Relaxed surfaces of BaGd2NiO5 (Immm)

Miller indices refer to the conventional cell with roughly a = 3.8 Å, b = 5.8 Å, c = 11.5 Å. A slab's termination, or an adsorbate's site, needn't be the most stable one. Unless it was free, the lattice is the bulk crystal's, which may come from another functional.

A (010) slab with BaNi5O5 beyond the crystal's formula (8 Ba, 14 Gd, 12 Ni and 40 O atoms, net moment 12 μB), relaxed in r2SCAN:
74
Lattice="7.5852 0 0 3.7926 11.4555 0 0 0 30.352" pbc="T T F"
Ni 5.739 0.079 8.719
Ni 3.826 9.439 8.824
O 9.602 9.798 9.128
O 5.593 1.652 9.521
O 3.798 7.626 9.503
O 5.404 10.046 9.577
O 5.754 5.718 10.563
Gd 5.581 8.097 10.779
Gd 9.608 8.113 10.762
Ba 3.6 0.039 10.863
Gd 5.653 3.41 10.876
Ni 3.794 5.801 10.941
O 9.466 5.884 10.905
Ba 7.566 0.166 11.073
Ni 7.646 5.677 11.15
O 7.563 7.552 11.923
O 7.326 4.113 12.249
O 3.983 4.153 12.153
O 3.852 7.412 12.218
O 9.552 9.773 12.338
O 1.864 1.572 12.395
O 5.691 1.724 12.417
O 5.65 9.733 12.423
Gd 3.744 2.346 13.638
O 7.588 11.444 13.627
Gd 7.624 2.364 13.715
Ba 1.962 5.634 13.679
Gd 7.595 9.144 13.69
Ni 1.899 0 13.79
Ni 5.672 0.047 13.826
Ba 5.67 5.714 13.757
Gd 3.791 9.151 13.755
O 7.571 0.022 13.879
O 7.633 7.371 15.14
O 1.95 1.66 15.191
O 5.614 1.682 15.153
O 7.66 4.046 15.199
O 3.739 4.067 15.161
O 3.743 7.413 15.194
O 5.739 9.77 15.158
O 9.434 9.812 15.213
O 5.703 5.706 16.473
Ni 7.602 5.681 16.526
Ba 0.019 0.014 16.595
Gd 5.65 3.364 16.637
Ni 3.79 5.728 16.562
Gd 5.691 8.032 16.597
Ba 3.727 0.093 16.673
Gd 1.945 3.382 16.714
O 9.478 5.74 16.726
Gd 9.472 8.039 16.662
O 7.583 4.004 17.935
O 3.831 7.45 17.929
O 3.825 4.155 17.957
O 7.514 7.41 18.014
O 5.948 1.614 18.103
O 5.629 9.772 18.134
O 1.706 1.575 18.199
O 9.504 9.631 18.429
Ni 5.628 0.051 19.202
Ba 5.708 5.561 19.279
O 7.601 11.3 19.447
Ni 5.688 11.382 19.411
Gd 7.621 2.318 19.476
Ba 2.089 5.689 19.489
Gd 3.901 9.086 19.573
Gd 7.459 9.07 19.59
O 7.52 0.009 19.789
O 7.681 4.076 20.831
O 4.078 7.137 20.775
O 5.684 9.558 20.849
O 7.465 7.386 21.224
Ni 5.656 7.744 21.528
Ni 7.535 5.648 21.634

A (010) slab (8 Ba, 16 Gd, 8 Ni and 40 O atoms), relaxed in r2SCAN:
72
Lattice="7.5852 0 0 3.7926 11.4555 0 0 0 27.3334" pbc="T T F"
O 3.789 2.447 8.428
O 7.582 2.447 8.428
O 3.796 9.008 8.428
O 7.589 9.008 8.428
Gd 1.891 3.288 9.189
Gd 5.684 3.288 9.189
O 1.896 5.728 9.159
O 5.689 5.728 9.159
Gd 5.694 8.168 9.189
Gd 9.487 8.168 9.189
Ba 0 0 9.382
Ba 3.793 0 9.382
Ni 3.793 5.728 9.659
Ni 7.585 5.728 9.659
O 1.895 1.644 10.756
O 5.687 1.643 10.756
O 3.799 4.159 10.807
O 7.592 4.159 10.807
O 3.786 7.297 10.807
O 7.579 7.297 10.807
O 5.691 9.812 10.756
O 9.483 9.812 10.756
O 0 0 12.207
Ni 1.896 0 12.168
O 3.793 0 12.207
Ni 5.689 0 12.168
Gd 3.795 2.343 12.185
Gd 7.588 2.343 12.185
Gd 3.79 9.112 12.185
Gd 7.583 9.112 12.185
Ba 1.896 5.728 12.301
Ba 5.689 5.728 12.301
O 1.896 1.719 13.542
O 5.688 1.719 13.542
O 5.69 9.736 13.542
O 9.482 9.736 13.542
O 3.793 4.009 13.791
O 7.586 4.009 13.791
O 3.792 7.447 13.791
O 7.584 7.447 13.791
Ba 0 0 15.033
Ba 3.792 0 15.033
Gd 1.894 3.384 15.148
Gd 5.686 3.384 15.148
O 1.896 5.728 15.127
O 5.689 5.728 15.127
Gd 5.691 8.071 15.148
Gd 9.484 8.071 15.148
Ni 3.793 5.728 15.166
Ni 7.585 5.728 15.166
O 1.89 1.569 16.526
O 5.682 1.569 16.526
O 5.696 9.886 16.526
O 9.488 9.886 16.526
O 3.794 4.084 16.577
O 7.587 4.084 16.577
O 3.791 7.371 16.577
O 7.584 7.371 16.577
Ni 1.896 0 17.675
Ni 5.689 0 17.675
Ba 1.896 5.728 17.952
Ba 5.689 5.728 17.952
Gd 3.798 2.44 18.144
Gd 7.591 2.44 18.145
Gd 3.787 9.016 18.144
Gd 7.58 9.016 18.145
O 0 0 18.174
O 3.793 0 18.174
O 1.9 3.281 18.905
O 5.692 3.281 18.905
O 5.686 8.175 18.905
O 9.478 8.175 18.905

A (010) slab with Ni4O2 beyond the crystal's formula (8 Ba, 16 Gd, 12 Ni and 42 O atoms, net moment 4 μB), relaxed in r2SCAN:
78
Lattice="7.5852 0 0 3.7926 11.4555 0 0 0 30.352" pbc="T T F"
Ni 9.076 11.203 8.738
Ni 3.726 1.996 8.803
O 5.482 1.479 9.266
O 3.782 3.863 9.335
O 8.615 9.638 9.428
O 2.125 1.495 9.597
O 3.823 7.706 9.552
Ni 3.763 5.775 9.817
Gd 9.552 8.095 10.716
Ba 7.644 0.235 10.83
Gd 2.06 3.422 10.845
Gd 5.505 3.389 10.784
O 5.599 5.656 10.827
O 1.979 5.752 10.812
Gd 5.503 7.893 10.906
Ba 7.532 11.38 11.116
Ni 7.592 5.687 11.203
O 7.557 3.747 11.77
O 7.583 7.52 12.01
O 3.822 3.814 12.227
O 5.597 9.865 12.175
O 5.681 1.633 12.385
O 3.915 7.475 12.392
O 9.535 9.756 12.372
O 1.885 1.705 12.467
Gd 7.573 2.328 13.662
Ba 5.623 5.684 13.72
Ba 2.051 5.814 13.652
Gd 7.601 9.101 13.693
Ni 1.886 0.014 13.768
O 7.578 0.053 13.772
Gd 3.805 2.264 13.808
Gd 3.792 9.189 13.756
O 7.581 11.396 13.828
Ni 9.481 11.439 13.824
O 5.722 9.737 15.047
O 7.584 4.089 15.092
O 1.887 1.629 15.199
O 3.802 4.099 15.153
O 7.612 7.392 15.156
O 9.455 9.791 15.197
O 5.69 1.639 15.26
O 3.76 7.446 15.305
Gd 1.884 3.464 16.544
Ni 7.586 5.744 16.528
O 9.486 5.787 16.524
Ba 0.066 0.043 16.632
Ni 3.803 5.714 16.584
O 5.696 5.674 16.58
Gd 5.689 7.994 16.596
Gd 5.701 3.4 16.69
Gd 9.466 8.083 16.659
Ba 7.431 11.37 16.7
O 3.804 4.023 17.885
O 7.593 4.095 17.967
O 7.532 7.427 17.98
O 5.567 9.708 17.96
O 1.867 1.914 18.125
O 3.884 7.318 18.177
O 9.484 9.664 18.342
O 5.717 1.98 18.582
Ni 5.682 0.04 19.149
Ba 1.949 5.804 19.236
Gd 3.978 9.291 19.446
O 0.09 0.072 19.525
Gd 3.629 2.305 19.507
Ba 5.63 5.493 19.522
O 7.503 11.432 19.54
Gd 7.769 2.339 19.568
Gd 7.515 9.088 19.636
Ni 5.719 11.408 20.535
O 3.564 4.233 20.755
O 5.658 9.477 20.8
O 8.452 7.545 20.924
O 1.907 1.865 21.017
O 7.792 4.249 21.086
Ni 1.963 3.732 21.549
Ni 7.991 5.98 21.614
